Relaxed surfaces of NiCoSi (Pnma)

Miller indices refer to the conventional cell with roughly a = 4.9 Å, b = 3.7 Å, c = 7.0 Å. A slab's termination, or an adsorbate's site, needn't be the most stable one. Unless it was free, the lattice is the bulk crystal's, which may come from another functional.

A (013) slab (16 Co, 16 Ni and 16 Si atoms), relaxed in RPBE:
48
Lattice="4.9847 0 0 0 13.3039 0 0 0 20.4967" pbc="T T F"
Si 1.467 3.515 7.12
Si 1.026 10.167 7.12
Ni 0.203 1.308 7.178
Co 0.909 5.785 7.175
Ni 2.289 7.96 7.178
Co 1.583 12.437 7.175
Si 3.573 6.009 7.318
Si 3.904 12.661 7.318
Ni 2.7 1.538 7.441
Co 4.078 3.717 7.36
Ni 4.777 8.19 7.441
Co 3.399 10.369 7.36
Ni 2.313 4.776 9.023
Ni 0.179 11.428 9.023
Si 1.46 0.391 9.095
Si 1.032 7.043 9.095
Co 0.849 2.631 9.19
Co 1.644 9.283 9.19
Co 4.115 0.528 9.388
Si 3.525 2.766 9.356
Ni 4.796 5.029 9.441
Co 3.362 7.18 9.388
Si 3.952 9.418 9.356
Ni 2.681 11.681 9.441
Ni 2.304 1.623 11.056
Si 1.032 3.886 11.141
Co 1.623 6.124 11.108
Ni 0.188 8.275 11.056
Si 1.46 10.538 11.141
Co 0.869 12.776 11.108
Co 3.341 4.021 11.307
Co 4.136 10.672 11.307
Si 3.953 6.261 11.402
Si 3.524 12.912 11.402
Ni 4.805 1.876 11.473
Ni 2.672 8.528 11.473
Co 1.586 2.935 13.137
Ni 0.207 5.114 13.055
Co 0.907 9.587 13.137
Ni 2.285 11.766 13.055
Si 1.081 0.643 13.179
Si 1.411 7.295 13.179
Co 3.401 0.867 13.322
Ni 2.696 5.344 13.319
Co 4.076 7.519 13.322
Ni 4.781 11.996 13.319
Si 3.959 3.137 13.377
Si 3.518 9.789 13.377

A (013) slab with C added as an adsorbate (1 C, 16 Co, 16 Ni and 16 Si atoms), relaxed in RPBE with the first 24 atoms held:
49
Lattice="4.9847 0 0 0 13.3039 0 0 0 20.4967" pbc="T T F"
Ni 0.203 1.308 5.928
Si 1.467 3.515 5.87
Co 0.909 5.785 5.925
Ni 2.289 7.96 5.928
Si 1.026 10.167 5.87
Co 1.583 12.437 5.925
Co 4.078 3.717 6.11
Si 3.573 6.009 6.068
Co 3.399 10.369 6.11
Si 3.904 12.661 6.068
Ni 2.7 1.538 6.191
Ni 4.777 8.19 6.191
Si 1.46 0.391 7.845
Ni 2.313 4.776 7.773
Si 1.032 7.043 7.845
Ni 0.179 11.428 7.773
Co 0.849 2.631 7.94
Co 1.644 9.283 7.94
Co 4.115 0.528 8.138
Si 3.525 2.766 8.106
Co 3.362 7.18 8.138
Si 3.952 9.418 8.106
Ni 4.796 5.029 8.191
Ni 2.681 11.681 8.191
Ni 2.327 1.596 9.802
Co 1.617 6.126 9.848
Ni 0.19 8.272 9.804
Si 1.046 3.893 9.869
Si 1.464 10.527 9.889
Co 0.877 12.755 9.861
Co 3.347 4.02 10.074
Si 3.94 6.265 10.146
Co 4.142 10.654 10.051
Si 3.555 12.889 10.14
Ni 4.825 1.887 10.247
Ni 2.677 8.518 10.215
Ni 0.202 5.15 11.777
Ni 2.335 11.729 11.802
Co 1.567 2.961 11.897
Si 1.411 7.304 11.924
Co 0.944 9.57 11.891
Si 1.198 0.494 11.966
Co 3.468 0.785 12.093
Ni 2.686 5.386 12.078
Co 4.083 7.519 12.08
Si 3.535 9.749 12.125
Ni 4.815 11.897 12.08
Si 3.824 3.304 12.238
C 0.034 1.894 12.39

A (013) slab with C added as an adsorbate (1 C, 16 Co, 16 Ni and 16 Si atoms), relaxed in RPBE with the first 24 atoms held:
49
Lattice="4.9847 0 0 0 13.3039 0 0 0 20.4967" pbc="T T F"
Ni 0.203 1.308 5.928
Si 1.467 3.515 5.87
Co 0.909 5.785 5.925
Ni 2.289 7.96 5.928
Si 1.026 10.167 5.87
Co 1.583 12.437 5.925
Co 4.078 3.717 6.11
Si 3.573 6.009 6.068
Co 3.399 10.369 6.11
Si 3.904 12.661 6.068
Ni 2.7 1.538 6.191
Ni 4.777 8.19 6.191
Si 1.46 0.391 7.845
Ni 2.313 4.776 7.773
Si 1.032 7.043 7.845
Ni 0.179 11.428 7.773
Co 0.849 2.631 7.94
Co 1.644 9.283 7.94
Co 4.115 0.528 8.138
Si 3.525 2.766 8.106
Co 3.362 7.18 8.138
Si 3.952 9.418 8.106
Ni 4.796 5.029 8.191
Ni 2.681 11.681 8.191
Ni 2.292 1.614 9.806
Ni 0.22 8.306 9.765
Si 1.007 3.881 9.889
Co 1.538 6.167 9.911
Si 1.472 10.54 9.863
Co 0.864 12.764 9.857
Co 3.286 4.027 10.073
Co 4.149 10.666 10.063
Si 3.519 12.895 10.139
Ni 4.781 1.855 10.212
Si 3.871 6.255 10.172
Ni 2.743 8.522 10.214
Ni 0.006 4.924 11.803
Ni 2.312 11.728 11.794
Si 1.074 0.58 11.932
Co 1.473 2.84 11.901
Co 0.976 9.602 11.858
Co 3.394 0.778 12.086
Si 3.787 3.008 12.105
Co 4.547 7.418 12.056
Si 3.614 9.751 12.148
Ni 4.804 11.953 12.08
Ni 2.466 5.299 12.207
Si 2.1 7.646 12.222
C 0.88 6.262 12.682

A (013) slab with O added as an adsorbate (16 Co, 16 Ni, 1 O and 16 Si atoms), relaxed in RPBE with the first 24 atoms held:
49
Lattice="4.9847 0 0 0 13.3039 0 0 0 20.4967" pbc="T T F"
Ni 0.203 1.308 5.928
Si 1.467 3.515 5.87
Co 0.909 5.785 5.925
Ni 2.289 7.96 5.928
Si 1.026 10.167 5.87
Co 1.583 12.437 5.925
Co 4.078 3.717 6.11
Si 3.573 6.009 6.068
Co 3.399 10.369 6.11
Si 3.904 12.661 6.068
Ni 2.7 1.538 6.191
Ni 4.777 8.19 6.191
Si 1.46 0.391 7.845
Ni 2.313 4.776 7.773
Si 1.032 7.043 7.845
Ni 0.179 11.428 7.773
Co 0.849 2.631 7.94
Co 1.644 9.283 7.94
Co 4.115 0.528 8.138
Si 3.525 2.766 8.106
Co 3.362 7.18 8.138
Si 3.952 9.418 8.106
Ni 4.796 5.029 8.191
Ni 2.681 11.681 8.191
Ni 2.312 1.624 9.799
Ni 0.17 8.276 9.806
Si 1.065 3.884 9.876
Co 1.63 6.147 9.901
Si 1.448 10.542 9.873
Co 0.861 12.776 9.857
Co 4.111 10.676 10.048
Co 3.363 4.029 10.062
Si 3.51 12.91 10.145
Ni 4.815 1.872 10.214
Si 3.95 6.268 10.164
Ni 2.651 8.518 10.259
Ni 0.24 5.081 11.749
Ni 2.251 11.775 11.804
Si 1.066 0.636 11.936
Co 1.591 2.909 11.881
Co 0.864 9.623 11.853
Si 1.399 7.338 11.995
Co 3.394 0.856 12.063
Si 3.991 3.094 12.112
Ni 2.747 5.2 12.135
Co 4.12 7.539 12.133
Si 3.485 9.809 12.116
Ni 4.751 11.998 12.064
O 2.592 6.869 13.135

A (013) slab with O added as an adsorbate (16 Co, 16 Ni, 1 O and 16 Si atoms), relaxed in RPBE with the first 24 atoms held:
49
Lattice="4.9847 0 0 0 13.3039 0 0 0 20.4967" pbc="T T F"
Ni 0.203 1.308 5.928
Si 1.467 3.515 5.87
Co 0.909 5.785 5.925
Ni 2.289 7.96 5.928
Si 1.026 10.167 5.87
Co 1.583 12.437 5.925
Co 4.078 3.717 6.11
Si 3.573 6.009 6.068
Co 3.399 10.369 6.11
Si 3.904 12.661 6.068
Ni 2.7 1.538 6.191
Ni 4.777 8.19 6.191
Si 1.46 0.391 7.845
Ni 2.313 4.776 7.773
Si 1.032 7.043 7.845
Ni 0.179 11.428 7.773
Co 0.849 2.631 7.94
Co 1.644 9.283 7.94
Co 4.115 0.528 8.138
Si 3.525 2.766 8.106
Co 3.362 7.18 8.138
Si 3.952 9.418 8.106
Ni 4.796 5.029 8.191
Ni 2.681 11.681 8.191
Ni 2.302 1.627 9.799
Co 1.654 6.114 9.843
Ni 0.206 8.264 9.79
Co 0.853 12.776 9.842
Si 1.054 3.881 9.875
Si 1.395 10.527 9.903
Co 3.365 4.016 10.05
Co 4.075 10.663 10.102
Si 3.502 12.919 10.135
Ni 4.806 1.879 10.209
Si 3.961 6.257 10.163
Ni 2.697 8.536 10.266
Ni 0.277 5.113 11.79
Ni 2.21 11.86 11.797
Si 1.056 0.692 11.917
Co 1.607 2.951 11.879
Si 1.617 7.224 11.916
Co 0.927 9.474 11.938
Ni 4.722 12.073 12.024
Co 3.379 0.896 12.063
Si 4.017 3.129 12.125
Ni 2.782 5.284 12.093
Co 4.307 7.444 12.117
Si 3.228 9.888 12.164
O 4.342 9.107 13.145
